Relaxed structures from a DFT study of F at the asymmetric 35.4° grain boundary (1 -4 1)/(-11 -4 5) (Σ27) in L12 Al3Sc

They can include metastable forms and reference structures, such as a clean host or a free molecule. Learned potentials proposed many of the starting structures, and made any amorphous part.

A form of the boundary (Al291F8Sc97), relaxed in r2SCAN:
396
Lattice="13.5538 0 -0.0111 -6.1608 15.6828 0.014 2.0282 -3.632 32.4468" pbc="T T T"
Sc 6.777 0 0
Al 8.011 2.636 0.001
Sc 9.252 5.242 0.012
Al 4.319 12.339 0.432
Al -0.613 1.891 0.492
Al 0.611 4.505 0.513
Al 1.843 7.11 0.503
Al 3.078 9.714 0.462
Al 5.551 14.962 0.457
Al 4.302 1.157 0.971
Sc 5.549 3.797 0.994
Al 6.781 6.407 0.973
Sc 8.01 9.002 0.969
Al -4.324 11.612 0.96
Sc -3.095 14.216 0.98
Al 9.252 0.444 1.413
Al 0.613 10.87 1.432
Al 1.845 13.489 1.392
Al 10.488 3.062 1.451
Al -1.834 5.677 1.472
Al -0.613 8.262 1.473
Sc 4.318 7.57 1.939
Al 5.568 10.173 1.93
Sc 6.767 12.783 1.889
Sc 1.828 2.316 1.975
Al 3.082 4.94 1.989
Al -5.556 15.385 1.959
Al 6.781 1.613 2.392
Al 8.017 4.241 2.423
Al 9.257 6.838 2.42
Al -3.074 9.442 2.413
Al -1.848 12.024 2.398
Al -0.626 14.635 2.377
Sc 3.097 11.318 2.822
Al 4.308 13.949 2.818
Sc 11.699 0.88 2.89
Al -0.62 3.494 2.943
Sc 0.611 6.105 2.95
Al 1.859 8.69 2.933
Al 3.048 0.112 3.394
Al 4.313 2.729 3.352
Al 5.577 5.435 3.42
Al 6.78 7.99 3.425
Al 7.991 10.657 3.403
Al -4.354 13.188 3.438
Al 0.614 12.458 3.77
Sc 1.853 15.115 3.754
Al 9.267 2.041 3.872
Sc 10.474 4.665 3.863
Sc -0.631 9.806 3.893
Al -1.836 7.23 3.951
Al 4.373 9.177 4.343
Al 5.533 11.831 4.324
Al 6.744 14.384 4.317
Al 0.557 1.298 4.418
Al 1.786 3.925 4.401
Al 3.104 6.542 4.376
Al 5.548 0.529 4.732
Sc 6.807 3.256 4.804
Sc 9.276 8.451 4.752
Al -3.104 11.057 4.776
Sc -1.82 13.58 4.798
Al 8.06 5.871 4.918
Al 3.039 12.978 5.147
Al 1.862 10.353 5.191
Al 10.468 -0.209 5.33
Al 11.728 2.488 5.373
Al 4.283 4.327 5.539
Al -0.616 5.081 5.486
Al 0.511 7.624 5.624
Al 6.782 9.676 5.702
Sc 2.988 1.722 5.756
Al -4.285 14.82 5.812
Sc 5.59 6.964 6.077
Al 0.676 14.047 6.112
Al 8.057 1.049 6.179
Al 9.296 3.595 6.238
Sc 7.724 12.444 6.165
Al -0.648 11.243 6.312
Al 10.517 6.157 6.451
Al 3.015 8.23 6.497
Al -1.901 8.674 6.603
Sc 4.294 10.937 6.758
Sc 12.934 0.015 6.898
Al 5.565 1.992 6.91
Sc 2.144 5.415 6.891
Al 0.357 3.048 7.024
Al 9.339 10.259 7.046
Al 4.343 -0.466 7.14
Al 8.382 7.763 7.274
Al -3.14 12.793 7.428
Al 10.442 1.529 7.503
Al 7.612 5.318 7.657
Al 1.606 10.222 7.746
F 6.617 13.603 7.674
F 4.221 12.778 7.926
Sc 3.004 14.503 7.922
Al 5.14 4.363 8.014
Al 6.653 -0.039 8.218
Al 2.754 2.807 8.327
Al 6.784 10.304 8.319
Sc -0.867 5.993 8.452
Sc -0.214 12.802 8.525
Al 1.503 7.61 8.595
Al 10.315 4.329 8.679
Al 4.29 8.878 8.685
Sc 7.759 2.718 8.771
Al -2.185 10.613 8.827
F 13.653 -0.065 8.86
Sc 2.204 -0.095 9.051
F 1.876 12.993 9.058
Al 6.547 7.606 9.164
Al 4.971 1.577 9.379
Al 3.941 6.347 9.351
Al 9.002 9.243 9.389
Sc 5.639 12.799 9.413
Al -0.851 3.262 9.619
Al 1.525 4.894 9.647
Al 2.922 10.928 9.902
Al 10.306 1.763 10.049
Al -2.12 8.105 10.067
Sc 0.266 9.664 10.072
Sc 8.995 6.547 10.193
Al 7.885 0.345 10.346
Al -3.291 12.946 10.254
Al 5.194 -0.955 10.376
Al 6.548 5.066 10.367
Al 7.898 11.491 10.558
Sc 4.01 3.782 10.693
Sc 12.825 0.567 10.753
Al 1.61 2.199 10.791
Al 5.407 10.067 10.772
Al 2.794 8.467 10.943
Al 10.318 -0.876 11.009
Al 11.455 5.435 11.111
Al 0.301 7.011 11.063
Sc 1.61 13.345 11.178
Al 9.01 3.935 11.298
Al -0.871 11.902 11.351
Al 6.51 2.497 11.549
Sc -3.28 10.33 11.626
Al 7.784 8.798 11.746
Al 3.993 1.024 11.786
Sc 5.314 7.313 11.816
Al 1.639 -0.537 11.869
Al 6.593 13.669 12.004
Al 2.803 5.886 12.051
Al 4.117 12.188 12.09
Sc 0.361 4.369 12.204
Al 11.516 2.811 12.311
Al 1.616 10.7 12.363
Sc 9.032 1.355 12.595
Al -0.871 9.179 12.561
Al 6.533 -0.153 12.716
Al 10.237 7.64 12.661
Al 7.776 6.145 12.805
Sc -2.107 14.015 12.892
Al 5.306 4.692 13.021
Al -4.527 12.5 13.033
Al 2.819 3.197 13.203
Sc 6.571 11.012 13.173
Al 0.384 1.672 13.307
Al 4.077 9.528 13.287
Al 11.505 0.152 13.447
Sc 1.591 8.027 13.499
Al 9.04 -1.333 13.62
Al -0.87 6.516 13.647
Sc 10.248 4.987 13.755
Al 0.378 12.867 13.8
Al 7.778 3.523 13.966
Al -2.083 11.363 14.005
Al 9.013 9.829 14.145
Sc 5.309 2.034 14.163
Al 2.838 0.523 14.304
Al 6.538 8.341 14.275
Sc 13.947 -0.997 14.441
Al 4.073 6.869 14.449
Al 1.597 5.371 14.634
Al 5.318 13.201 14.577
Al -0.849 3.861 14.771
Sc 2.855 11.703 14.75
Al 10.256 2.361 14.936
Al 0.383 10.199 14.959
Al 7.777 0.859 15.117
Sc -2.085 8.693 15.107
Al 9.014 7.177 15.241
Al 5.31 -0.639 15.278
Sc 6.549 5.691 15.407
Al -3.314 13.544 15.45
Al 4.079 4.209 15.604
Al 7.794 12.032 15.583
Al 5.309 10.53 15.713
Sc 1.621 2.705 15.75
Al 12.709 1.194 15.882
Al 2.845 9.036 15.891
Sc 10.244 -0.315 16.042
Al 0.374 7.538 16.084
Al 7.778 -1.807 16.225
Al 11.474 6.035 16.214
Al 9.021 4.532 16.367
Sc -0.849 12.384 16.409
Al 6.55 3.033 16.56
Al -3.315 10.876 16.568
Al 4.085 1.54 16.737
Sc 7.774 9.364 16.7
Al 5.315 7.861 16.847
Al 1.601 0.037 16.868
Al 12.709 -1.475 17
Sc 2.845 6.378 17.043
Al 0.38 4.892 17.21
Al 4.085 12.708 17.172
Sc 11.479 3.377 17.343
Al 1.617 11.21 17.334
Al 9.011 1.87 17.491
Al -0.861 9.709 17.515
Sc 6.54 0.367 17.7
Al 10.244 8.208 17.679
Al 7.798 6.698 17.817
Al 4.077 -1.132 17.874
Al 5.321 5.2 18.002
Sc -4.552 13.067 18.009
Al 6.557 11.547 18.146
Al 2.857 3.728 18.176
Al 0.382 2.24 18.305
Sc 4.086 10.035 18.288
Al 11.478 0.706 18.445
Al 1.616 8.546 18.484
Al 9.017 -0.798 18.65
Sc -0.853 7.082 18.696
Al 10.265 5.553 18.804
Al 0.355 13.403 18.831
Sc 7.803 4.042 18.951
Al -2.11 11.917 19.004
Al 9.011 10.397 19.144
Al 5.317 2.541 19.163
Al 6.575 8.873 19.248
Sc 2.823 1.057 19.277
Al 13.922 -0.431 19.418
Al 4.089 7.378 19.429
Sc 11.502 -1.946 19.558
Al 1.619 5.924 19.645
Al 2.862 12.222 19.734
Al -0.843 4.43 19.79
Al 10.265 2.891 19.89
Sc 0.362 10.714 19.856
Al 7.779 1.37 20.088
Al -2.121 9.258 20.139
Sc 9.034 7.701 20.247
Al 2.802 -1.6 20.446
Al 5.278 -0.119 20.361
Al 6.591 6.183 20.399
Sc 4.081 4.756 20.635
Al 7.756 12.607 20.582
Al 1.611 3.271 20.704
Al 5.402 11.045 20.665
Sc 12.674 1.74 20.824
Al 2.884 9.573 20.901
Al 10.266 0.167 21.1
Al 0.384 8.134 21.152
Sc 7.785 -1.276 21.272
Al -2.061 6.635 21.34
Al 9.094 5.058 21.387
Al -0.923 12.945 21.442
Al 6.601 3.603 21.508
Al 3.987 2.003 21.679
Al 7.785 9.87 21.66
Sc -3.43 11.502 21.697
Sc 5.384 8.288 21.758
Al 1.497 0.578 21.892
Al 2.846 7.003 22.083
Al 1.51 11.724 22.105
Al 4.201 13.024 22.074
Al 12.686 -0.877 22.196
Sc 0.399 5.522 22.257
Sc 9.129 2.406 22.379
Al 11.515 3.965 22.384
Al -0.911 10.306 22.402
Al 6.473 1.142 22.548
Al 7.87 7.176 22.804
Al 10.245 8.808 22.832
Sc 3.756 -0.73 23.037
Al 0.393 2.826 23.061
Al 5.454 5.722 23.099
Al 4.424 10.493 23.071
Al 2.848 4.464 23.287
F 7.519 -0.923 23.392
Sc 7.191 12.164 23.4
Al 11.579 1.456 23.623
F -4.258 12.135 23.591
Sc 1.636 9.351 23.68
Al 5.105 3.191 23.765
Al -0.92 7.741 23.771
Sc 9.609 -0.733 23.925
Al 7.891 4.459 23.855
Sc 10.262 6.076 23.998
Al 2.61 1.765 24.131
Al 6.64 9.262 24.124
Al 2.742 12.108 24.233
Al 4.255 7.707 24.436
Sc 6.39 -2.433 24.528
F 5.174 -0.709 24.525
Al 7.789 1.847 24.704
F 2.777 -1.534 24.777
Al 1.783 6.751 24.794
Al -1.047 10.54 24.947
Al 12.535 -0.723 25.023
Al 1.013 4.307 25.177
Al 5.052 12.536 25.31
Al 0.056 1.811 25.405
Al 9.038 9.022 25.427
Al 3.829 10.078 25.541
Sc 7.251 6.654 25.559
Sc -3.539 12.054 25.553
Sc 5.1 1.133 25.692
Al 11.296 3.396 25.848
Al 6.379 3.839 25.953
Al -1.122 5.912 26
Al 10.043 0.826 26.139
Al 0.098 8.474 26.213
Al 8.719 -1.978 26.339
Sc 1.671 -0.374 26.286
Al 1.338 11.021 26.272
Sc 3.804 5.106 26.373
Al 13.68 -2.751 26.639
Al 2.613 2.394 26.749
Sc 6.406 10.347 26.695
Al 8.883 4.445 26.827
Al 5.111 7.742 26.912
Al 10.01 6.989 26.965
Al -2.334 9.582 27.077
Al -1.073 12.278 27.121
Al 6.356 -0.909 27.303
Al 7.533 1.716 27.26
Al 1.335 6.198 27.533
Sc 2.588 8.814 27.647
Sc 11.215 -1.511 27.652
Al 12.498 1.012 27.674
Sc 0.119 3.618 27.698
Al 3.846 11.541 27.719
Al 7.609 8.145 28.049
Al 8.837 10.771 28.033
Al 2.651 -2.315 28.133
Al 3.862 0.238 28.126
Al 5.021 2.893 28.108
Al 6.29 5.527 28.074
Al 11.231 4.84 28.499
Sc 10.026 2.264 28.557
Sc -1.08 7.404 28.588
Al 0.128 10.028 28.578
Sc 7.541 -3.046 28.696
Al 8.781 -0.388 28.68
Al 13.749 -1.119 29.013
Al 1.404 1.413 29.047
Al 2.614 4.08 29.025
Al 3.817 6.634 29.03
Al 5.082 9.34 29.098
Al 6.347 11.958 29.056
Al 7.536 3.379 29.518
Sc 8.783 5.964 29.501
Al 10.015 8.575 29.508
Al 5.086 -1.879 29.633
Sc 6.297 0.751 29.628
Sc -2.304 11.19 29.561
Al 12.469 2.627 30.038
Al 0.137 5.232 30.03
Al 1.377 7.828 30.027
Al 10.02 -2.566 30.074
Al 11.243 0.046 30.053
Al 2.613 10.456 30.059
Al 14.951 -3.316 30.491
Al 3.827 1.897 30.52
Sc 5.076 4.499 30.511
Al 6.313 7.129 30.461
Sc 7.566 9.754 30.476
Sc 2.628 -0.714 30.561
Al 8.782 1.2 31.018
Al 10.008 3.808 30.978
Al 11.229 6.392 30.978
Al -1.094 9.007 30.999
Al 0.142 11.625 31.038
Al 7.549 -1.42 31.059
Sc 12.49 -2.147 31.47
Al 13.719 0.457 31.491
Sc 1.385 3.067 31.482
Al 2.614 5.662 31.477
Sc 3.846 8.272 31.457
Al 5.093 10.912 31.479
Al 7.551 4.96 31.947
Al 8.783 7.564 31.937
Al 3.844 -2.893 31.994
Al 5.076 -0.269 32.019
Al 6.317 2.355 31.989
Al 10.008 10.178 31.959
Al -1.052 4.209 32.447
Sc 0.143 6.827 32.439
Al 1.384 9.433 32.449

A form of the boundary (Al291F8Sc97), relaxed in r2SCAN:
396
Lattice="13.5538 0 -0.0009 -6.1608 15.6828 0.0077 2.1119 -3.4924 32.4029" pbc="T T T"
Sc 6.777 0 0
Al 8.009 2.632 0.001
Sc 9.247 5.239 0.011
Al 4.307 12.335 0.441
Al -0.608 1.892 0.49
Al 0.62 4.508 0.513
Al 1.847 7.113 0.507
Al 3.07 9.716 0.471
Al 5.541 14.958 0.458
Al 4.307 1.158 0.963
Sc 5.553 3.793 0.988
Al 6.777 6.403 0.969
Sc 8.006 8.997 0.965
Al -4.326 11.61 0.956
Sc -3.091 14.216 0.975
Al 9.245 0.437 1.42
Al 10.488 3.063 1.447
Al 1.844 13.487 1.413
Al -1.826 5.682 1.468
Al -0.607 8.265 1.481
Al 0.613 10.87 1.45
Sc 4.314 7.565 1.938
Al 5.555 10.167 1.928
Sc 6.758 12.78 1.888
Sc 1.835 2.318 1.972
Al 3.087 4.939 1.983
Al -5.554 15.388 1.953
Al 6.79 1.603 2.395
Al 8.019 4.236 2.418
Al 9.259 6.836 2.408
Al -3.07 9.444 2.405
Al -1.843 12.024 2.397
Al -0.615 14.628 2.384
Al 4.299 13.952 2.821
Sc 11.703 0.889 2.867
Al -0.611 3.501 2.933
Al 1.849 8.705 2.949
Sc 3.083 11.313 2.854
Sc 0.626 6.105 2.957
Al 3.049 0.114 3.381
Al 4.322 2.721 3.351
Al 5.579 5.424 3.42
Al 6.775 7.981 3.412
Al 7.984 10.645 3.372
Al -4.353 13.201 3.392
Sc 10.485 4.678 3.843
Al 0.618 12.433 3.829
Sc 1.847 15.089 3.807
Al 9.271 2.038 3.866
Al -1.824 7.235 3.94
Sc -0.642 9.815 3.921
Al 4.361 9.163 4.343
Al 5.516 11.813 4.311
Al 6.733 14.397 4.301
Al 0.553 1.291 4.447
Al 1.8 3.917 4.399
Al 3.12 6.545 4.391
Al 5.553 0.526 4.723
Sc 9.276 8.447 4.734
Al -3.118 11.066 4.742
Sc 6.818 3.238 4.8
Sc -1.828 13.586 4.782
Al 8.06 5.868 4.898
Al 3.012 12.932 5.207
Al 10.479 -0.158 5.277
Al 11.746 2.495 5.345
Al 1.804 10.299 5.343
Al -0.595 5.085 5.481
Al 4.301 4.309 5.554
Al 0.513 7.651 5.647
Al 6.764 9.658 5.688
Sc 3.016 1.715 5.75
Al -4.303 14.837 5.758
Sc 7.801 12.379 5.965
Sc 5.601 6.942 6.077
Al 8.085 1.044 6.212
Al 9.299 3.645 6.21
Al 0.647 13.986 6.213
Al 10.543 6.164 6.421
Al -0.711 11.251 6.398
Al 3.019 8.251 6.531
Al -1.893 8.67 6.631
Sc 4.313 10.885 6.745
Al 5.609 1.977 6.921
Sc 2.151 5.422 6.871
Sc 12.862 -0.148 6.984
Al 0.377 3.025 7.012
Al 9.307 10.237 6.996
Al 4.348 -0.446 7.104
Al 8.408 7.754 7.253
Al -3.254 12.8 7.317
Al 10.467 1.71 7.508
F 6.938 13.395 7.62
Al 7.641 5.333 7.658
Al 1.639 11.812 7.662
F 4.477 12.775 7.725
Sc 3.238 14.583 7.818
Al 5.193 4.362 8.016
Al 6.715 -0.132 8.304
Al 2.807 2.848 8.315
Al 6.81 10.292 8.287
Sc -0.825 6.066 8.419
F 11.445 -0.798 8.523
Al 1.612 7.553 8.636
Sc -0.784 12.98 8.585
Al 10.348 4.394 8.66
Al 4.328 8.872 8.693
Sc 7.803 2.741 8.768
Al -2.283 10.608 8.763
F 0.263 -0.044 8.861
Sc 2.355 -0.001 9.105
Al 6.591 7.624 9.145
Al 4.006 6.349 9.338
Al 5.079 1.65 9.39
Al 9.013 9.264 9.367
Sc 5.697 12.925 9.368
Al -0.799 3.328 9.607
Al 1.571 4.949 9.643
Sc 0.338 9.85 9.805
Al 3.041 11.072 9.792
Al -2.059 8.18 10.016
Al 10.365 1.848 10.068
Sc 9.04 6.594 10.184
Al 8.018 0.394 10.343
Al -3.321 13.018 10.259
Al 6.594 5.109 10.367
Al 5.299 -0.808 10.47
Al 7.922 11.538 10.536
Sc 12.88 0.625 10.728
Sc 4.054 3.828 10.695
Al 5.461 10.152 10.734
Al 1.645 2.271 10.799
Al 2.81 8.582 10.89
Al 0.351 7.116 11.018
Al 11.514 5.51 11.087
Sc 1.65 13.386 11.06
Al 10.337 -0.813 11.16
Al 9.058 3.997 11.291
Al -0.794 11.927 11.361
Al 6.572 2.554 11.554
Sc -3.232 10.395 11.577
Al 7.83 8.862 11.727
Al 4.026 1.107 11.794
Sc 5.349 7.394 11.776
Al 1.687 -0.473 11.873
Al 2.846 5.964 12.014
Al 6.64 13.734 11.992
Al 4.161 12.247 12.075
Sc 0.409 4.441 12.195
Al 11.571 2.885 12.306
Al 1.671 10.765 12.275
Al -0.787 9.262 12.45
Sc 9.088 1.439 12.613
Al 10.299 7.71 12.619
Al 6.614 -0.092 12.721
Al 7.824 6.213 12.789
Sc -2.048 14.079 12.864
Al 5.36 4.76 13.007
Al -4.475 12.565 12.998
Al 2.865 3.269 13.199
Sc 6.615 11.078 13.152
Al 0.432 1.741 13.3
Al 4.126 9.598 13.258
Al 11.56 0.238 13.467
Sc 1.652 8.1 13.459
Al 9.075 -1.276 13.599
Al -0.812 6.594 13.608
Sc 10.305 5.063 13.734
Al 0.451 12.929 13.742
Al 7.832 3.599 13.961
Al -2.022 11.426 13.956
Al 9.07 9.898 14.106
Sc 5.364 2.104 14.156
Al 6.588 8.407 14.246
Al 2.89 0.589 14.295
Sc 13.998 -0.933 14.435
Al 4.126 6.938 14.416
Al 1.648 5.443 14.61
Al 5.361 13.272 14.554
Sc 2.906 11.759 14.729
Al -0.798 3.932 14.763
Al 10.313 2.433 14.941
Al 0.437 10.269 14.893
Al 7.834 0.932 15.113
Sc -2.024 8.76 15.054
Al 9.072 7.246 15.214
Al 5.367 -0.572 15.253
Sc 6.603 5.762 15.392
Al -3.255 13.603 15.416
Al 4.135 4.275 15.588
Al 7.844 12.098 15.554
Sc 1.67 2.773 15.742
Al 5.361 10.594 15.687
Al 12.757 1.264 15.878
Al 2.899 9.1 15.855
Sc 10.288 -0.245 16.045
Al 0.427 7.603 16.046
Al 7.832 -1.739 16.202
Al -2.026 6.103 16.202
Al 9.075 4.602 16.359
Sc -0.785 12.451 16.36
Al -3.254 10.941 16.527
Al 6.604 3.106 16.55
Al 4.141 1.611 16.718
Sc 7.833 9.432 16.663
Al 5.368 7.93 16.816
Al 1.659 0.107 16.851
Al 12.757 -1.398 16.989
Sc 2.899 6.443 17.013
Al 0.431 4.96 17.191
Al 4.136 12.778 17.151
Al 1.668 11.273 17.291
Sc 11.527 3.446 17.351
Al 9.066 1.937 17.512
Al -0.81 9.772 17.464
Al 10.301 8.274 17.642
Sc 6.597 0.446 17.676
Al 7.855 6.762 17.795
Al 4.142 -1.067 17.851
Al 5.377 5.267 17.988
Sc -4.495 13.138 17.97
Al 6.612 11.616 18.11
Al 2.914 3.799 18.159
Sc 4.138 10.101 18.249
Al 0.433 2.307 18.299
Al 11.524 0.78 18.449
Al 1.671 8.606 18.443
Al 9.052 -0.724 18.663
Sc -0.802 7.142 18.671
Al 10.315 5.612 18.797
Al 0.428 13.482 18.805
Sc 7.851 4.105 18.945
Al -2.057 11.967 18.938
Al 5.377 2.607 19.147
Al 9.071 10.464 19.105
Al 6.638 8.937 19.205
Sc 2.887 1.128 19.253
Al 13.978 -0.359 19.407
Al 4.142 7.445 19.398
Sc 11.551 -1.874 19.541
Al 1.678 5.993 19.616
Al 2.889 12.298 19.684
Al -0.796 4.495 19.786
Sc 0.415 10.767 19.791
Al 10.29 2.944 19.955
Al 7.832 1.441 20.129
Al -2.068 9.321 20.099
Sc 9.094 7.764 20.21
Al 5.342 -0.041 20.329
Al 2.862 -1.528 20.412
Al 6.657 6.242 20.391
Al 7.816 12.678 20.531
Sc 4.153 4.812 20.628
Al 5.476 11.098 20.611
Al 1.672 3.344 20.678
Sc 12.735 1.811 20.828
Al 2.931 9.652 20.851
Al 10.297 0.278 21.044
Al 0.445 8.209 21.113
Al -0.835 13.018 21.244
Sc 7.852 -1.181 21.344
Al -2.011 6.696 21.317
Al 9.152 5.089 21.386
Al 6.693 3.624 21.515
Al 7.858 9.934 21.606
Al 4.042 2.054 21.67
Sc 5.449 8.378 21.709
Sc -3.377 11.581 21.677
Al 1.581 0.667 21.869
Al 4.204 13.013 21.935
Al 2.909 7.096 22.037
Al 12.824 -0.813 22.146
Al 1.485 11.812 22.062
Sc 0.463 5.612 22.22
Al -0.862 10.357 22.336
Al 11.562 4.025 22.389
Al 6.462 1.134 22.613
Sc 9.164 2.356 22.6
Al 7.932 7.257 22.762
Al 10.301 8.878 22.798
Sc 3.806 -0.72 23.037
Al 0.49 2.941 23.038
Al 4.424 10.556 23.014
Al 5.497 5.857 23.066
Al 2.912 4.582 23.259
Sc 7.148 12.207 23.3
F 9.239 12.249 23.543
Al 11.786 1.597 23.641
Sc 1.699 9.465 23.637
Al 5.175 3.334 23.712
Al -0.846 7.811 23.745
Sc 10.287 -0.775 23.82
Al 7.891 4.652 23.768
F -1.943 13.003 23.881
Sc 10.327 6.139 23.986
Al 2.693 1.914 24.118
Al 6.695 9.358 24.089
Al 2.787 12.337 24.101
Al 4.31 7.844 24.389
Sc 6.265 -2.378 24.587
F 5.026 -0.57 24.679
Al 7.864 0.393 24.742
Al 1.862 6.873 24.746
F 2.565 -1.189 24.784
Al -0.964 10.496 24.897
Al 12.757 -0.594 25.088
Al 1.095 4.451 25.152
Al 5.155 12.652 25.301
Al 0.196 1.968 25.409
Al 9.125 9.181 25.393
Sc -3.36 12.353 25.421
Sc 7.352 6.783 25.533
Al 3.894 10.228 25.484
Sc 5.19 1.321 25.66
Al 11.396 3.535 25.774
Al 6.484 3.954 25.874
Al 10.214 0.954 26.006
Al -1.04 6.041 25.984
Al 8.856 -1.78 26.192
Al 0.204 8.56 26.195
Al 1.417 11.162 26.193
Sc 3.902 5.264 26.328
Sc 1.702 -0.173 26.439
Al 13.806 -2.632 26.647
Al 2.739 2.547 26.716
Sc 6.487 10.491 26.655
Al 8.989 4.555 26.758
Al 10.098 7.121 26.924
Al 5.202 7.897 26.851
Al 7.699 1.906 27.062
Al -2.243 9.711 27.059
Al -0.977 12.363 27.128
Al 6.491 -0.727 27.198
Al 1.443 6.337 27.507
Sc 11.331 -1.381 27.622
Sc 2.684 8.967 27.605
Al 12.621 1.139 27.663
Sc 0.227 3.758 27.671
Al 3.95 11.679 27.682
Al 6.382 5.661 28.013
Al 7.703 8.289 28.006
Al 8.95 10.914 27.957
Al 2.77 -2.192 28.104
Al 3.987 0.393 28.094
Al 5.142 3.043 28.061
Sc 10.144 2.391 28.483
Al 11.327 4.971 28.465
Al 0.232 10.167 28.539
Sc 7.655 -2.884 28.597
Al 8.885 -0.227 28.575
Sc -0.982 7.527 28.562
Al 13.856 -0.996 29.013
Al 1.518 1.56 29.033
Al 2.727 4.224 28.993
Al 3.924 6.782 28.985
Al 6.453 12.091 29.024
Al 5.181 9.484 29.054
Sc 8.877 6.101 29.447
Al 7.654 3.501 29.456
Al 10.114 8.705 29.471
Sc -2.2 11.317 29.537
Al 5.204 -1.747 29.583
Sc 6.42 0.893 29.551
Al 10.117 -2.423 30.02
Al 11.346 0.181 30.007
Al 12.573 2.761 30
Al 0.243 5.369 29.996
Al 1.484 7.969 29.987
Al 2.713 10.603 30.01
Al 6.416 7.266 30.422
Sc 7.668 9.887 30.432
Al 15.057 -3.182 30.452
Sc 2.745 -0.575 30.517
Al 3.948 2.038 30.477
Sc 5.188 4.64 30.467
Al 10.11 3.941 30.924
Al 11.329 6.524 30.936
Al 7.659 -1.281 30.992
Al 8.889 1.335 30.955
Al -0.986 9.142 30.957
Al 0.258 11.769 30.985
Sc 12.593 -2.011 31.43
Al 13.829 0.596 31.449
Sc 1.496 3.208 31.44
Al 2.725 5.802 31.436
Sc 3.95 8.412 31.416
Al 5.195 11.047 31.442
Al 3.962 -2.753 31.947
Al 6.433 2.489 31.934
Al 7.656 5.092 31.898
Al 8.883 7.697 31.892
Al 10.111 10.314 31.915
Al 5.196 -0.13 31.963
Al -0.968 4.349 32.403
Sc 0.256 6.967 32.393
Al 1.494 9.574 32.404
